Relaxed structures from a DFT study of these cases:
- a Si dangling bond (backed by two O and one Si) with added F near the interface of SiO2 on Si(111)
- a Si dangling bond (backed by two O and one Si) near the interface of SiO2 on Si(111)

They can include metastable forms and reference structures, such as a clean host or a free molecule. Learned potentials proposed many of the starting structures, and made any amorphous part.

A periodic cell (FH6O85Si182, charge +1), relaxed in r2SCAN:
274
Lattice="11.5491 0 0 0 13.3358 0 -0.2515 0.7446 30.4363" pbc="T T T"
Si 9.523 3.634 0.548
Si 7.594 0.205 0.63
Si 11.42 0.291 0.677
Si 1.936 3.458 0.722
Si 0.009 6.91 0.718
Si 3.717 6.944 0.705
Si 1.83 10.287 0.697
Si 5.588 10.345 0.673
Si 9.571 10.271 0.654
Si 3.763 0.396 0.764
Si 5.651 3.604 0.792
Si 7.595 6.86 0.824
Si 7.572 9.176 1.322
Si 7.626 2.467 1.368
Si 11.438 2.516 1.425
Si 1.83 12.53 1.416
Si 1.87 5.723 1.471
Si 5.622 5.83 1.528
Si 9.59 5.817 1.468
Si 11.473 9.148 1.472
Si 3.729 9.164 1.492
Si 5.655 12.532 1.491
Si 9.524 12.482 1.463
Si 3.8 2.507 1.734
Si 7.596 9.168 3.727
Si 7.624 2.479 3.76
Si 11.454 2.502 3.805
Si 1.842 5.781 3.836
Si 9.564 5.815 3.821
Si 3.748 9.165 3.838
Si 11.458 9.154 3.824
Si 1.83 12.508 3.793
Si 5.673 12.506 3.844
Si 9.53 12.489 3.818
Si 5.63 5.845 3.854
Si 3.773 2.495 4.024
Si 7.585 4.726 4.509
Si 1.807 1.371 4.644
Si 9.537 1.38 4.6
Si 11.462 4.698 4.645
Si 1.828 8.023 4.594
Si 5.684 8.073 4.6
Si 9.513 8.054 4.575
Si 3.74 11.393 4.615
Si 7.602 11.37 4.585
Si 11.46 11.385 4.6
Si 5.724 1.375 4.656
Si 3.748 4.726 4.709
Si 7.531 4.768 6.848
Si 1.837 8.036 6.95
Si 9.526 8.054 6.949
Si 1.831 1.361 7.004
Si 5.716 1.368 7
Si 9.527 1.382 6.971
Si 3.737 4.721 7.041
Si 11.449 4.712 7.003
Si 5.68 8.072 6.959
Si 3.755 11.384 6.977
Si 7.617 11.363 6.95
Si 11.459 11.387 6.963
Si 9.419 3.658 7.608
Si 5.69 3.603 7.741
Si 11.456 6.944 7.745
Si 7.592 6.958 7.742
Si 1.827 10.256 7.745
Si 7.627 0.24 7.758
Si 3.775 0.264 7.78
Si 11.454 0.268 7.792
Si 1.818 3.575 7.803
Si 3.761 6.95 7.77
Si 5.685 10.283 7.762
Si 9.542 10.27 7.761
Si 9.149 3.849 9.911
Si 5.774 3.616 10.089
Si -0.061 6.915 10.103
Si 3.776 6.92 10.118
Si 7.57 6.993 10.114
Si 1.858 10.192 10.1
Si 5.704 10.274 10.12
Si 9.568 10.255 10.13
Si 3.819 13.579 10.147
Si 7.665 13.559 10.107
F 10.723 3.131 10.175
Si 2.036 3.572 10.153
Si -0.021 13.459 10.156
Si 7.63 2.432 10.917
Si 3.926 2.478 10.916
Si 1.865 5.795 10.935
Si 5.69 5.811 10.925
Si 9.503 5.928 10.895
Si 3.789 9.133 10.894
Si 7.627 9.195 10.927
Si 1.917 12.383 10.907
Si 5.739 12.472 10.947
Si -0.075 9.122 10.954
Si 9.551 12.459 10.988
Si 0.375 2.221 11.076
Si 9.581 5.823 13.242
Si 3.78 9.142 13.234
Si -0.043 2.465 13.331
Si 3.864 2.534 13.261
Si 7.69 2.462 13.264
Si 1.902 5.811 13.293
Si 5.699 5.793 13.285
Si -0.082 9.116 13.333
Si 7.651 9.16 13.292
Si 1.86 12.415 13.252
Si 5.732 12.472 13.316
Si 9.523 12.462 13.36
Si 1.949 1.337 13.884
Si -0.037 4.712 14.034
Si 7.67 4.693 13.958
Si 5.71 8.037 13.972
Si 5.749 1.384 14.051
Si 9.586 1.357 14.146
Si 1.884 8.029 14.076
Si 9.525 8.005 14.146
Si 3.796 11.342 14.054
Si -0.097 11.352 14.091
Si 3.789 4.719 14.209
Si 7.606 11.34 14.221
Si 1.964 1.328 16.168
Si 7.709 4.651 16.27
Si 5.708 8.034 16.289
Si 5.737 1.402 16.391
Si -0.008 4.71 16.385
Si 1.897 8.029 16.43
Si 3.76 11.332 16.4
Si 11.392 11.35 16.45
Si 9.623 1.399 16.54
Si 9.492 7.934 16.542
Si 7.566 11.323 16.647
Si 3.79 4.726 16.658
Si 1.784 10.267 17.124
Si 0.086 13.61 17.087
Si 3.831 13.566 17.072
Si 1.827 3.448 17.166
Si 5.818 3.631 17.18
Si 7.463 6.783 17.179
Si -0.025 6.922 17.191
Si 7.624 13.637 17.205
Si 9.632 3.673 17.261
Si 3.866 7.044 17.334
Si 5.573 10.145 17.308
Si 9.508 10.147 17.332
H 3.794 13.599 18.552
O 1.516 3 18.738
O 6.929 6.461 18.728
O 0.555 13.787 18.665
O 7.426 0.546 18.822
O 6.171 3.863 18.782
O 1.666 10.312 18.753
O 9.747 3.911 18.896
O 4.144 7.434 18.935
O 5.251 9.841 18.916
O 9.574 9.914 18.974
Si 0.174 6.825 19.527
Si 1.198 1.639 19.569
Si 6.577 5.165 19.673
H 1.213 5.839 19.902
Si 4.543 8.718 19.885
O 10.253 6.287 20.049
O 7.992 11.664 20.045
O 0.604 8.292 20.126
Si 9.537 4.829 20.233
Si 1.621 9.565 20.18
Si 8.035 13.269 20.176
O 2.547 1.107 20.274
Si 8.912 10.377 20.38
O 9.544 13.791 20.364
O 7.943 4.899 20.49
O 3.146 9.183 20.551
O 0.123 1.925 20.73
O 5.312 5.37 20.67
O 7.993 9.244 21.064
O 5.542 8.48 21.156
O 1.12 10.652 21.252
O 10.052 10.755 21.434
O 7.2 13.743 21.437
Si 10.64 0.908 21.455
O 4.779 1.397 21.54
O 10.174 4.178 21.545
Si 3.182 1.474 21.708
Si -0.117 11.311 22.037
O -0.131 12.923 21.951
O 2.728 2.971 22.144
Si 6.716 9.171 22.062
Si 5.185 5.521 22.28
Si 6.031 0.875 22.406
O 1.367 6.8 22.585
O 6.306 10.649 22.585
O 10.011 1.795 22.662
O 6.631 6.118 22.669
O 3.926 6.449 22.737
Si 10.446 3.354 22.895
O 2.659 13.78 22.852
H 0.581 7.199 22.966
O 5.119 4.114 23.075
O 0.438 3.413 23.28
O 5.552 12.996 23.328
O 6.619 2.019 23.365
Si 2.007 3.39 23.542
O 7.097 8.428 23.468
Si 2.547 6.345 23.604
O -0.019 10.862 23.57
Si 6.031 11.572 23.883
Si 7.013 6.906 24.012
Si 5.998 3.278 24.139
O 9.701 4.037 24.138
O 2.461 4.815 24.087
Si 2.28 0.708 24.416
O 8.414 6.346 24.631
O 2.378 2.296 24.673
O 0.754 13.617 24.677
O 7.221 4.073 24.798
O 4.817 11.031 24.796
O 7.332 11.751 24.844
O 2.291 10.871 24.934
H 9.863 13.077 24.854
O 5.777 6.62 25.044
O 2.374 7.171 24.995
Si 0.707 10.591 24.974
Si 8.637 4.782 25.066
O 0.556 9.028 25.297
O 5.035 2.838 25.358
O 3.309 13.235 25.362
Si 3.541 11.647 25.576
Si 11.105 13.072 25.624
Si 1.469 7.952 26.082
O 0.02 11.569 26.065
Si 7.536 11.986 26.436
O 9.072 4.674 26.619
Si 5.718 6.272 26.631
O 7.513 13.556 26.818
O 10.918 0.658 26.928
Si 5.081 3.252 26.92
O 8.94 11.309 26.885
O 5.787 4.71 27.028
O 0.357 7.135 26.959
O 7.028 7.039 27.144
O 2.477 8.624 27.16
O 3.753 11.423 27.168
O 4.351 6.805 27.274
O 6.364 11.262 27.254
O 3.617 3.318 27.574
O 5.903 2.131 27.733
O 8.472 2.426 27.816
O 10.922 3.174 27.804
O 10.632 9.383 27.785
Si 7.294 1.354 27.947
O 1.545 1.77 27.909
Si 9.405 3.727 27.889
Si -0.056 1.673 28.027
Si 3.749 8.098 28.01
Si 5.018 10.834 27.994
O 9.468 7.058 28.069
Si 10.907 7.793 28.06
O 4.899 9.225 28.053
Si 9.311 10.283 28.076
O 8.07 9.247 28.248
Si 7.969 7.634 28.276
Si 2.671 2.634 28.676
O 9.206 4.458 29.328
O 9.47 11.121 29.448
O 7.31 14.05 29.432
O 11.061 1.088 29.473
O 0.003 7.619 29.526
O 3.318 7.699 29.505
O 5.063 11.379 29.507
O 3.499 1.579 29.602
O 1.968 3.812 29.567
H 1.588 10.99 29.641
H 5.233 4.352 29.748
O 7.28 7.216 29.662

A periodic cell (FH6O85Si182, net moment 1 μB), relaxed in r2SCAN:
274
Lattice="11.5491 0 0 0 13.3358 0 -0.2515 0.7446 30.4363" pbc="T T T"
Si 9.537 3.63 0.545
Si 7.609 0.2 0.625
Si 9.586 10.266 0.648
Si 11.433 0.291 0.679
Si 1.95 3.455 0.721
Si 0.029 6.905 0.713
Si 3.747 6.938 0.719
Si 1.85 10.288 0.683
Si 5.605 10.339 0.673
Si 3.776 0.394 0.763
Si 5.668 3.603 0.792
Si 7.612 6.857 0.827
Si 7.59 9.174 1.329
Si 7.642 2.461 1.366
Si 11.454 2.515 1.428
Si 1.845 12.528 1.419
Si 1.894 5.722 1.472
Si 9.61 5.814 1.464
Si 11.497 9.146 1.459
Si 3.744 9.163 1.492
Si 5.671 12.529 1.49
Si 9.54 12.476 1.463
Si 5.653 5.822 1.558
Si 3.818 2.506 1.735
Si 7.615 9.165 3.732
Si 7.641 2.469 3.755
Si 11.467 2.501 3.806
Si 1.869 5.778 3.834
Si 9.581 5.807 3.817
Si 3.763 9.161 3.835
Si 11.483 9.15 3.808
Si 1.845 12.505 3.796
Si 5.687 12.502 3.844
Si 9.545 12.484 3.817
Si 5.682 5.823 3.888
Si 3.789 2.494 4.025
Si 9.551 1.373 4.599
Si 7.639 4.691 4.569
Si 11.487 4.704 4.637
Si 1.849 8.02 4.601
Si 5.7 8.069 4.596
Si 9.544 8.054 4.563
Si 3.758 11.388 4.622
Si 7.619 11.369 4.594
Si 11.478 11.378 4.598
Si 1.823 1.37 4.65
Si 5.743 1.37 4.661
Si 3.777 4.727 4.716
Si 7.639 4.729 6.921
Si 5.698 8.085 6.945
Si 9.56 8.075 6.929
Si 1.832 1.37 7.01
Si 5.721 1.371 7.006
Si 9.556 1.379 6.964
Si 3.78 4.714 7.043
Si 11.485 4.704 6.985
Si 1.855 8.024 6.961
Si 3.764 11.385 6.985
Si 7.629 11.373 6.96
Si 11.477 11.381 6.96
Si 7.628 6.997 7.691
Si 1.84 10.249 7.749
Si 3.777 0.268 7.784
Si 7.643 0.253 7.773
Si 11.46 0.253 7.786
Si 1.851 3.598 7.792
Si 5.724 3.6 7.763
Si 9.559 3.602 7.75
Si 3.793 6.948 7.777
Si 11.472 6.937 7.757
Si 5.699 10.287 7.771
Si 9.561 10.278 7.766
F 7.635 4.963 9.418
Si 1.85 3.575 10.141
Si 5.705 3.594 10.127
Si 9.576 3.602 10.12
Si 7.624 6.721 10.057
Si -0.036 6.944 10.124
Si 3.761 6.939 10.131
Si 1.833 10.242 10.107
Si 5.73 10.234 10.131
Si 9.533 10.238 10.137
Si 7.631 13.569 10.129
Si 11.454 13.566 10.147
Si 3.776 13.579 10.152
Si -0.08 2.461 10.899
Si 3.798 2.487 10.9
Si 7.652 2.458 10.9
Si 1.869 5.805 10.921
Si 7.643 9.053 10.889
Si 3.771 9.161 10.885
Si 1.842 12.448 10.891
Si 5.715 12.458 10.936
Si 5.628 5.817 10.977
Si 9.644 5.841 10.95
Si -0.08 9.148 10.95
Si 9.53 12.459 10.965
Si 7.665 2.449 13.243
Si -0.075 2.474 13.243
Si 3.811 2.53 13.247
Si 3.767 9.148 13.227
Si 1.832 12.438 13.238
Si 1.881 5.806 13.286
Si 5.671 5.797 13.316
Si 9.605 5.834 13.276
Si -0.098 9.127 13.33
Si 7.644 9.156 13.254
Si 5.711 12.474 13.303
Si 9.502 12.477 13.341
Si 1.89 1.36 13.875
Si 7.67 4.693 13.943
Si 5.719 1.395 14.035
Si 5.705 8.05 13.974
Si 3.772 11.352 14.039
Si 9.578 1.38 14.133
Si -0.04 4.689 14.056
Si 1.873 8.03 14.066
Si -0.115 11.366 14.083
Si 3.767 4.715 14.219
Si 9.512 8.018 14.155
Si 7.595 11.339 14.201
Si 1.93 1.337 16.157
Si 7.697 4.653 16.257
Si 5.694 8.043 16.288
Si 5.713 1.405 16.376
Si -0.011 4.705 16.399
Si 1.883 8.032 16.421
Si 3.741 11.339 16.386
Si 11.375 11.357 16.44
Si 9.605 1.402 16.525
Si 9.478 7.944 16.545
Si 7.55 11.326 16.629
Si 3.771 4.723 16.662
Si 1.77 10.272 17.115
Si 0.068 13.614 17.093
Si 3.803 13.576 17.06
Si 1.818 3.445 17.188
Si 5.81 3.634 17.174
Si 7.453 6.786 17.176
Si -0.036 6.926 17.189
Si 7.609 13.643 17.19
Si 9.62 3.675 17.259
Si 3.855 7.048 17.331
Si 5.558 10.154 17.305
Si 9.497 10.157 17.332
H 3.766 13.602 18.54
O 6.92 6.461 18.729
O 1.654 10.31 18.748
O 0.532 13.781 18.678
O 7.418 0.541 18.814
O 1.52 2.99 18.763
O 6.164 3.859 18.781
O 9.733 3.905 18.9
O 4.13 7.442 18.935
O 5.233 9.855 18.918
O 9.573 9.936 18.979
Si 0.162 6.83 19.519
Si 1.189 1.626 19.576
Si 6.57 5.163 19.666
H 1.199 5.845 19.905
Si 4.528 8.727 19.88
O 10.242 6.287 20.05
O 0.59 8.293 20.133
O 7.977 11.665 20.062
Si 9.527 4.828 20.23
Si 1.607 9.567 20.174
Si 8.027 13.271 20.167
O 2.532 1.081 20.287
Si 8.903 10.38 20.382
O 9.537 13.788 20.363
O 7.933 4.899 20.493
O 3.132 9.19 20.555
O 0.12 1.917 20.746
O 5.306 5.369 20.668
O 7.984 9.24 21.059
O 5.527 8.486 21.154
O 1.104 10.658 21.245
O 7.197 13.756 21.429
Si 10.628 0.904 21.458
O 4.773 1.397 21.542
O 10.167 4.179 21.544
O 10.035 10.748 21.453
Si 3.174 1.463 21.71
Si -0.13 11.306 22.041
O -0.151 12.918 21.968
O 2.721 2.961 22.144
Si 6.707 9.171 22.054
Si 5.182 5.521 22.275
Si 6.03 0.88 22.401
O 1.367 6.81 22.592
O 6.303 10.65 22.582
O 9.995 1.795 22.663
O 6.628 6.117 22.666
O 3.925 6.449 22.739
Si 10.439 3.352 22.89
O 2.663 13.773 22.863
H 0.585 7.218 22.971
O 5.113 4.116 23.075
O 0.43 3.403 23.281
O 5.559 13.001 23.328
O 6.62 2.025 23.36
Si 1.999 3.386 23.539
O 7.088 8.428 23.464
Si 2.546 6.345 23.605
O -0.013 10.852 23.572
Si 6.036 11.574 23.878
Si 7.011 6.907 24.008
Si 5.997 3.281 24.135
O 9.7 4.038 24.136
O 2.452 4.813 24.08
Si 2.283 0.707 24.424
O 8.414 6.349 24.625
O 2.375 2.297 24.675
O 0.758 13.613 24.684
O 7.221 4.077 24.794
O 4.823 11.038 24.795
O 7.341 11.749 24.836
O 2.299 10.875 24.935
H 9.87 13.068 24.857
O 5.779 6.617 25.045
O 2.384 7.164 25.002
Si 0.717 10.588 24.976
Si 8.637 4.785 25.062
O 0.574 9.025 25.301
O 5.038 2.834 25.354
O 3.314 13.239 25.373
Si 3.549 11.65 25.58
Si 11.11 13.066 25.629
Si 1.477 7.943 26.088
O 0.028 11.562 26.068
Si 7.546 11.983 26.429
O 9.076 4.677 26.615
Si 5.726 6.263 26.631
O 7.526 13.553 26.808
Si 5.087 3.243 26.918
O 8.949 11.303 26.876
O 10.921 13.986 26.932
O 5.795 4.7 27.024
O 0.356 7.126 26.951
O 7.039 7.025 27.143
O 2.481 8.608 27.175
O 6.371 11.263 27.244
O 3.762 11.42 27.17
O 4.359 6.794 27.273
O 3.623 3.312 27.57
O 5.908 2.118 27.725
O 8.473 2.428 27.8
O 10.926 3.169 27.788
O 10.638 9.374 27.779
Si 7.304 1.349 27.942
O 1.551 1.769 27.902
Si 9.411 3.726 27.883
Si -0.049 1.671 28.026
Si 3.765 8.088 28.014
O 4.913 9.218 28.028
Si 5.03 10.827 27.99
O 9.473 7.053 28.077
Si 10.914 7.786 28.06
Si 9.316 10.276 28.069
O 8.073 9.241 28.23
Si 7.974 7.629 28.277
Si 2.678 2.629 28.676
O 9.217 4.452 29.322
O 9.474 11.115 29.438
O 7.325 14.043 29.423
O 11.069 1.092 29.472
O 0.023 7.612 29.517
O 3.361 7.693 29.514
O 5.081 11.362 29.503
O 3.506 1.573 29.597
O 1.976 3.809 29.562
H 1.615 11 29.626
H 5.246 4.365 29.748
O 7.277 7.223 29.66

A periodic cell (FH6O85Si182, net moment 1 μB), relaxed in r2SCAN:
274
Lattice="11.5491 0 0 0 13.3358 0 -0.2515 0.7446 30.4363" pbc="T T T"
Si 9.54 3.624 0.547
Si 7.613 0.194 0.626
Si 11.437 0.28 0.676
Si 1.955 3.447 0.721
Si 0.034 6.897 0.713
Si 3.753 6.934 0.718
Si 1.856 10.273 0.701
Si 5.61 10.331 0.68
Si 9.591 10.255 0.651
Si 3.78 0.385 0.762
Si 5.672 3.595 0.793
Si 7.616 6.849 0.828
Si 7.595 9.164 1.335
Si 7.645 2.455 1.37
Si 11.459 2.506 1.424
Si 1.85 12.518 1.42
Si 1.902 5.716 1.465
Si 9.614 5.807 1.465
Si 11.498 9.134 1.471
Si 3.755 9.152 1.509
Si 5.675 12.521 1.491
Si 9.543 12.463 1.456
Si 5.656 5.814 1.557
Si 3.821 2.497 1.734
Si 7.621 9.152 3.739
Si 7.646 2.466 3.76
Si 11.474 2.489 3.801
Si 1.882 5.772 3.824
Si 9.587 5.799 3.818
Si 11.484 9.136 3.823
Si 1.85 12.494 3.797
Si 5.694 12.494 3.845
Si 9.55 12.466 3.807
Si 5.682 5.817 3.885
Si 3.778 9.148 3.854
Si 3.795 2.483 4.025
Si 1.828 1.36 4.649
Si 9.556 1.353 4.58
Si 7.639 4.694 4.569
Si 11.501 4.697 4.621
Si 1.857 8.01 4.606
Si 9.543 8.038 4.583
Si 5.716 8.052 4.619
Si 3.764 11.38 4.624
Si 7.623 11.357 4.594
Si 11.482 11.367 4.599
Si 5.748 1.362 4.662
Si 3.782 4.716 4.716
Si 9.571 1.335 6.935
Si 7.664 4.689 6.922
Si 1.835 1.357 7.008
Si 5.727 1.356 7.006
Si -0.03 4.695 6.963
Si 3.795 4.698 7.044
Si 1.864 8.01 6.964
Si 5.727 8.049 6.977
Si 9.551 8.04 6.956
Si 3.771 11.372 6.987
Si 7.634 11.36 6.961
Si 11.483 11.361 6.961
Si 9.616 3.551 7.68
Si 1.847 10.236 7.75
Si 7.649 0.24 7.773
Si 11.468 0.232 7.787
Si 3.782 0.259 7.784
Si 1.865 3.585 7.793
Si 5.737 3.584 7.764
Si 3.801 6.931 7.779
Si 7.643 6.927 7.766
Si 11.482 6.922 7.76
Si 5.706 10.268 7.77
Si 9.562 10.258 7.764
F 7.859 4.601 9.432
Si 9.353 3.705 10.024
Si 11.432 0.284 10.148
Si 1.798 3.582 10.142
Si 5.709 3.567 10.128
Si 3.795 6.925 10.13
Si -0.019 6.954 10.126
Si 1.831 10.26 10.106
Si 5.691 10.265 10.13
Si 9.559 10.264 10.134
Si 7.619 13.531 10.13
Si 3.761 0.273 10.152
Si 7.653 6.952 10.157
Si 7.62 2.381 10.946
Si 3.766 2.52 10.897
Si 11.357 2.54 10.861
Si 1.885 5.809 10.919
Si 5.706 5.807 10.928
Si 3.762 9.153 10.886
Si 7.63 9.182 10.93
Si 1.825 12.478 10.886
Si 5.686 12.471 10.942
Si 9.635 5.889 10.954
Si -0.073 9.156 10.953
Si 9.537 12.47 10.97
Si -0.102 2.491 13.208
Si 3.799 2.538 13.244
Si 3.761 9.153 13.226
Si 1.822 12.45 13.233
Si 7.652 2.437 13.275
Si 1.881 5.811 13.283
Si 5.687 5.797 13.283
Si 9.602 5.846 13.278
Si -0.098 9.133 13.333
Si 7.637 9.176 13.291
Si 5.699 12.484 13.31
Si 9.498 12.485 13.347
Si 1.868 1.377 13.857
Si 7.673 4.693 13.941
Si 5.698 8.046 13.967
Si 3.76 11.359 14.036
Si 5.698 1.398 14.051
Si 9.578 1.383 14.143
Si -0.043 4.695 14.051
Si 1.869 8.032 14.067
Si 11.43 11.373 14.084
Si 3.773 4.725 14.202
Si 9.511 8.027 14.162
Si 7.587 11.358 14.215
Si 1.914 1.346 16.141
Si 7.694 4.657 16.257
Si 5.689 8.045 16.283
Si 5.696 1.407 16.39
Si -0.015 4.71 16.395
Si 1.879 8.035 16.422
Si 3.732 11.343 16.383
Si 11.371 11.363 16.442
Si 9.6 1.405 16.533
Si 3.771 4.731 16.649
Si 9.474 7.952 16.55
Si 7.544 11.336 16.64
Si 1.764 10.274 17.116
Si 0.064 13.62 17.095
Si 3.782 13.58 17.057
Si 1.815 3.451 17.178
Si 5.804 3.639 17.173
Si 7.448 6.791 17.174
Si -0.041 6.929 17.19
Si 7.599 13.651 17.197
Si 9.617 3.68 17.258
Si 3.851 7.051 17.328
Si 5.551 10.158 17.3
Si 9.493 10.165 17.335
H 3.724 13.603 18.536
O 6.916 6.468 18.728
O 1.65 10.312 18.749
O 0.541 13.786 18.676
O 7.413 0.551 18.822
O 1.527 2.995 18.756
O 6.156 3.867 18.779
O 9.732 3.911 18.899
O 4.129 7.442 18.933
O 5.228 9.856 18.913
O 9.574 9.943 18.982
Si 0.16 6.831 19.519
Si 1.195 1.634 19.573
Si 6.566 5.17 19.665
H 1.197 5.845 19.902
Si 4.527 8.727 19.878
O 10.24 6.291 20.052
O 0.589 8.294 20.134
O 7.978 11.672 20.063
Si 9.524 4.832 20.229
Si 1.606 9.568 20.174
Si 8.029 13.279 20.17
O 2.537 1.091 20.289
Si 8.903 10.387 20.385
O 9.54 13.794 20.362
O 7.93 4.904 20.49
O 3.131 9.189 20.552
O 0.123 1.924 20.741
O 5.304 5.375 20.669
O 7.984 9.247 21.061
O 5.527 8.49 21.151
O 1.105 10.657 21.246
O 7.202 13.759 21.436
Si 10.634 0.909 21.455
O 4.777 1.399 21.545
O 10.161 4.181 21.543
O 10.035 10.755 21.456
Si 3.178 1.47 21.713
Si -0.127 11.311 22.041
O -0.144 12.923 21.962
O 2.726 2.967 22.148
Si 6.705 9.175 22.055
Si 5.184 5.525 22.277
Si 6.034 0.884 22.406
O 1.368 6.81 22.594
O 6.299 10.652 22.585
O 10.005 1.797 22.663
O 6.631 6.12 22.667
O 3.928 6.454 22.741
Si 10.441 3.357 22.889
O 2.666 13.779 22.865
H 0.589 7.224 22.971
O 5.117 4.12 23.076
O 0.433 3.418 23.276
O 5.563 13.005 23.334
O 6.624 2.03 23.362
Si 2.001 3.392 23.541
O 7.088 8.43 23.464
Si 2.549 6.349 23.607
O -0.01 10.859 23.573
Si 6.036 11.577 23.883
Si 7.013 6.909 24.009
Si 6 3.285 24.137
O 9.7 4.038 24.137
O 2.458 4.817 24.084
Si 2.283 0.712 24.425
O 8.416 6.351 24.627
O 2.369 2.302 24.677
O 0.758 13.614 24.682
O 7.221 4.081 24.799
O 4.824 11.043 24.801
O 7.342 11.747 24.84
O 2.3 10.879 24.942
H 9.87 13.068 24.853
O 5.782 6.618 25.045
O 2.387 7.171 25.001
Si 0.718 10.592 24.977
Si 8.64 4.787 25.065
O 0.574 9.028 25.301
O 5.038 2.836 25.353
O 3.312 13.245 25.376
Si 3.549 11.656 25.586
Si 11.108 13.068 25.626
Si 1.479 7.947 26.088
O 0.027 11.565 26.069
Si 7.549 11.984 26.432
O 9.082 4.677 26.616
Si 5.727 6.262 26.631
O 7.532 13.554 26.808
Si 5.087 3.241 26.917
O 0.359 7.126 26.95
O 8.95 11.302 26.879
O 10.919 13.99 26.928
O 5.793 4.699 27.025
O 7.041 7.021 27.145
O 2.482 8.611 27.175
O 3.764 11.427 27.176
O 4.358 6.794 27.271
O 6.374 11.27 27.252
O 3.624 3.306 27.57
O 5.911 2.117 27.722
O 8.476 2.429 27.801
O 10.929 3.169 27.795
O 10.639 9.371 27.775
Si 7.307 1.35 27.942
O 1.553 1.763 27.901
Si 9.414 3.727 27.885
Si -0.048 1.669 28.026
Si 3.768 8.091 28.011
O 4.918 9.22 28.018
Si 5.032 10.829 27.993
O 9.476 7.05 28.077
Si 10.917 7.784 28.059
Si 9.318 10.272 28.069
O 8.075 9.237 28.228
Si 7.976 7.625 28.277
Si 2.68 2.621 28.675
O 9.218 4.452 29.324
O 9.48 11.103 29.441
O 7.327 14.044 29.423
O 11.072 1.082 29.47
O 0.025 7.613 29.517
O 3.368 7.701 29.514
O 5.08 11.352 29.51
O 3.509 1.563 29.596
O 1.981 3.801 29.562
H 1.624 10.973 29.645
H 5.252 4.357 29.748
O 7.281 7.219 29.661
